Relaxed point defects in HfBiNi (F-43m)

Each is one defect in a periodic cell, named by the atoms that it adds and removes. Nearby atoms may have rearranged, and its site needn't be the most stable one. Unless it was free, the lattice is the bulk crystal's, which may come from another functional.

One Hf vacancy (Bi16Hf15Ni16), relaxed in r2SCAN+rVV10:
47
Lattice="-6.1883 6.1883 -6.1883 6.1883 6.1883 -6.1883 6.1883 -6.1883 -6.1883" pbc="T T T"
Bi 6.188 3.094 -12.377
Bi 3.094 6.188 -12.377
Hf 3.106 3.106 -12.337
Ni 7.772 1.513 -10.863
Ni 1.513 7.772 -10.863
Ni 4.675 4.675 -10.793
Ni 1.642 1.642 -10.735
Bi 0 0 -9.444
Hf 3.106 0.04 -9.27
Bi 6.188 0 -9.282
Hf 9.27 -0.04 -9.27
Hf 0.04 3.106 -9.27
Hf 6.228 3.082 -9.295
Bi 0 6.188 -9.282
Hf 3.082 6.228 -9.295
Hf -0.04 9.27 -9.27
Bi 3.146 3.146 -9.23
Ni 1.513 -1.513 -7.772
Ni -1.513 1.513 -7.772
Ni 7.702 -1.584 -7.702
Ni 4.675 1.584 -7.702
Ni 1.584 4.675 -7.702
Ni -1.584 7.702 -7.702
Bi 6.188 -3.256 -6.188
Hf 3.082 -3.082 -6.228
Hf 0 0 -6.188
Bi 3.094 0 -6.188
Hf 6.188 0 -6.188
Hf -3.082 3.082 -6.228
Bi 0 3.094 -6.188
Bi 6.188 3.256 -6.188
Bi -3.256 6.188 -6.188
Hf 0 6.188 -6.188
Bi 3.256 6.188 -6.188
Hf 3.082 3.082 -6.148
Ni 4.675 -1.584 -4.675
Ni -1.584 4.675 -4.675
Ni 1.513 1.513 -4.604
Ni 4.547 4.547 -4.547
Bi 3.146 -3.146 -3.146
Hf 3.106 -0.04 -3.106
Bi -3.146 3.146 -3.146
Hf -0.04 3.106 -3.106
Bi 3.042 3.042 -3.042
Bi 0 0 -2.933
Ni 1.642 -1.642 -1.642
Ni -1.642 1.642 -1.642

One Ni vacancy (Bi16Hf16Ni15), relaxed in r2SCAN+rVV10:
47
Lattice="-6.1883 6.1883 -6.1883 6.1883 6.1883 -6.1883 6.1883 -6.1883 -6.1883" pbc="T T T"
Bi 3.101 3.101 -15.463
Hf 6.202 3.132 -15.484
Hf 3.132 6.202 -15.484
Hf 6.151 0.013 -12.363
Bi 6.18 3.101 -12.384
Hf 0.013 6.151 -12.363
Bi 3.101 6.18 -12.384
Bi 3.045 0.049 -12.327
Hf 0.053 0.053 -12.324
Bi 0.049 3.045 -12.327
Hf 3.041 3.041 -12.324
Ni 7.735 1.547 -10.83
Ni 4.655 4.655 -10.843
Ni 1.547 7.735 -10.83
Bi 3.101 -3.086 -9.276
Bi 0.049 0.049 -9.332
Bi 6.18 -0.007 -9.276
Hf 3.041 0.053 -9.335
Hf 0.053 3.041 -9.335
Bi 3.045 3.045 -9.332
Bi -3.086 3.101 -9.276
Hf 6.151 3.081 -9.296
Bi -0.007 6.18 -9.276
Hf 3.081 6.151 -9.296
Bi 6.181 6.181 -9.275
Hf 6.202 -3.107 -9.245
Hf -3.107 6.202 -9.245
Ni 1.561 -1.561 -7.721
Ni 7.749 -1.533 -7.75
Ni 4.655 1.534 -7.721
Ni -1.561 1.561 -7.721
Ni 7.722 4.627 -7.75
Ni 1.534 4.655 -7.721
Ni -1.533 7.749 -7.75
Ni 4.627 7.722 -7.75
Hf 3.132 -3.107 -6.175
Hf 0.013 0.013 -6.226
Bi 3.101 -0.007 -6.196
Hf -3.107 3.132 -6.175
Bi -0.007 3.101 -6.196
Hf 3.081 3.081 -6.226
Bi 6.181 3.102 -6.195
Bi 3.102 6.181 -6.195
Ni 4.627 4.627 -4.655
Ni 4.627 -1.533 -4.628
Ni 1.547 1.547 -4.641
Ni -1.533 4.627 -4.628

One Bi vacancy (Bi15Hf16Ni16), relaxed in r2SCAN+rVV10:
47
Lattice="-6.1883 6.1883 -6.1883 6.1883 6.1883 -6.1883 6.1883 -6.1883 -6.1883" pbc="T T T"
Bi 6.183 6.183 -15.532
Ni 4.626 1.563 -13.935
Ni 1.563 4.626 -13.935
Bi 9.221 0.005 -12.372
Bi 6.193 3.156 -12.382
Bi 3.156 6.193 -12.382
Bi 0.005 9.221 -12.372
Hf 6.041 0.148 -12.229
Hf 0.148 6.041 -12.229
Hf 3.094 3.094 -11.522
Ni 1.32 1.32 -11.057
Ni 4.869 4.869 -11.057
Ni 4.626 -1.559 -10.814
Ni 7.747 1.563 -10.814
Ni -1.559 4.626 -10.814
Ni 1.563 7.747 -10.814
Hf 9.282 0 -9.282
Hf 3.094 0.855 -9.282
Hf 0.855 3.094 -9.282
Hf 5.334 3.094 -9.282
Hf 3.094 5.334 -9.282
Hf 0 9.282 -9.282
Bi 6.193 -0.005 -9.221
Bi -0.005 6.193 -9.221
Ni 1.563 -1.559 -7.751
Ni -1.559 1.563 -7.751
Ni 7.747 4.626 -7.751
Ni 4.626 7.747 -7.751
Ni 4.869 1.32 -7.508
Ni 1.32 4.869 -7.508
Hf 3.094 3.094 -7.043
Hf 0.148 0.148 -6.336
Hf 6.041 6.041 -6.336
Bi 6.183 -3.156 -6.193
Hf 3.094 -3.094 -6.188
Bi 3.156 -0.005 -6.183
Hf -3.094 3.094 -6.188
Bi -0.005 3.156 -6.183
Bi -3.156 6.183 -6.193
Ni 1.563 1.563 -4.63
Ni 4.626 4.626 -4.63
Bi 0.005 0.005 -3.156
Bi 3.094 -3.094 -3.094
Hf 3.094 0 -3.094
Bi -3.094 3.094 -3.094
Hf 0 3.094 -3.094
Bi 3.094 3.094 -3.094
